Relaxed surfaces of AlMn2B2 (Cmmm)

Miller indices refer to the conventional cell with roughly a = 2.9 Å, b = 11.1 Å, c = 2.9 Å. A slab's termination, or an adsorbate's site, needn't be the most stable one. Unless it was free, the lattice is the bulk crystal's, which may come from another functional.

A (010) slab with Al2 beyond the crystal's formula (Al6B8Mn8), relaxed in r2SCAN:
22
Lattice="2.9647 0 0 0 5.8416 0 0 0 25.3593" pbc="T T F"
Al 0 0 7.139
Al 0 2.921 7.139
Mn 1.482 1.46 8.717
Mn 1.482 4.381 8.717
B 0 0 9.445
B 0 2.921 9.445
B 1.482 0 10.376
B 1.482 2.921 10.376
Mn 0 1.46 11.075
Mn 0 4.381 11.075
Al 1.482 0 12.68
Al 1.482 2.921 12.68
Mn 0 1.46 14.285
Mn 0 4.381 14.285
B 1.482 0 14.984
B 1.482 2.921 14.984
B 0 0 15.914
B 0 2.921 15.914
Mn 1.482 1.46 16.643
Mn 1.482 4.381 16.643
Al 0 0 18.22
Al 0 2.921 18.22

A (010) slab with Al5Mn2 beyond the crystal's formula (Al12B14Mn16, net moment 1 μB), relaxed in r2SCAN:
42
Lattice="5.9295 0 0 2.9647 5.8416 0 0 0 25.3593" pbc="T T F"
Al 2.965 2.941 7.17
Al 5.929 2.976 7.191
Al 2.965 5.812 7.213
Al 5.929 5.825 7.174
Mn 1.483 1.469 8.728
Mn 4.446 1.469 8.728
Mn 4.459 4.38 8.779
Mn 7.4 4.38 8.779
B 2.965 0.006 9.463
B 2.965 2.938 9.469
B 5.929 2.908 9.476
B 1.487 0.005 10.395
B 4.443 0.005 10.395
B 1.482 2.917 10.405
B 4.447 2.917 10.405
Mn 5.929 1.411 11.037
Mn 2.965 1.47 11.085
Mn 2.965 4.429 11.053
Mn 5.929 4.375 11.105
Al 1.482 0.007 12.68
Al 4.447 0.007 12.68
Al 1.482 2.915 12.68
Al 4.447 2.915 12.68
Mn 2.965 1.411 14.322
Mn 5.929 1.47 14.274
Mn 2.965 4.375 14.254
Mn 5.929 4.429 14.307
B 1.478 0.005 14.964
B 4.451 0.005 14.964
B 1.482 2.917 14.955
B 4.447 2.917 14.955
B 5.929 0.006 15.896
B 2.965 2.908 15.884
B 5.929 2.938 15.89
Mn 1.481 1.469 16.631
Mn 4.448 1.469 16.631
Mn 4.435 4.38 16.581
Mn 7.423 4.38 16.581
Al 5.929 5.812 18.147
Al 5.929 2.941 18.189
Al 2.965 2.976 18.169
Al 2.965 5.825 18.185

A (010) slab with Al5B2 beyond the crystal's formula (Al12B16Mn14), relaxed in r2SCAN:
42
Lattice="5.9295 0 0 2.9647 5.8416 0 0 0 25.3593" pbc="T T F"
Al 3.066 0.075 7.241
Al 5.828 0.075 7.241
Al 3.069 2.851 7.241
Al 5.826 2.851 7.241
Mn 1.482 1.464 8.702
Mn 4.447 4.392 8.737
Mn 7.412 4.374 8.73
B 2.955 2.925 9.476
B 5.939 2.925 9.476
B 2.973 5.841 9.476
B 5.921 5.841 9.476
B 4.447 0.031 10.327
B 4.447 2.895 10.324
B 1.482 0.022 10.394
B 1.482 2.906 10.397
Mn 3.001 1.462 11.035
Mn 5.893 1.462 11.035
Mn 2.967 4.383 11.104
Mn 5.927 4.383 11.104
Al 1.482 0.002 12.679
Al 4.447 0.003 12.679
Al 4.447 2.925 12.675
Al 7.412 2.922 12.683
Mn 2.962 1.464 14.254
Mn 5.932 1.464 14.254
Mn 2.928 4.384 14.323
Mn 5.966 4.384 14.323
B 4.447 2.94 14.961
B 7.412 2.952 15.034
B 4.447 5.825 14.964
B 7.412 5.816 15.03
B 0.009 0.006 15.882
B 2.956 0.006 15.882
B 2.974 2.922 15.882
B 5.92 2.922 15.882
Mn 1.482 1.455 16.622
Mn 4.447 1.472 16.627
Mn 4.447 4.383 16.656
Al 2.862 2.995 18.117
Al 6.033 2.995 18.117
Al 6.031 5.772 18.116
Al 8.793 5.772 18.116
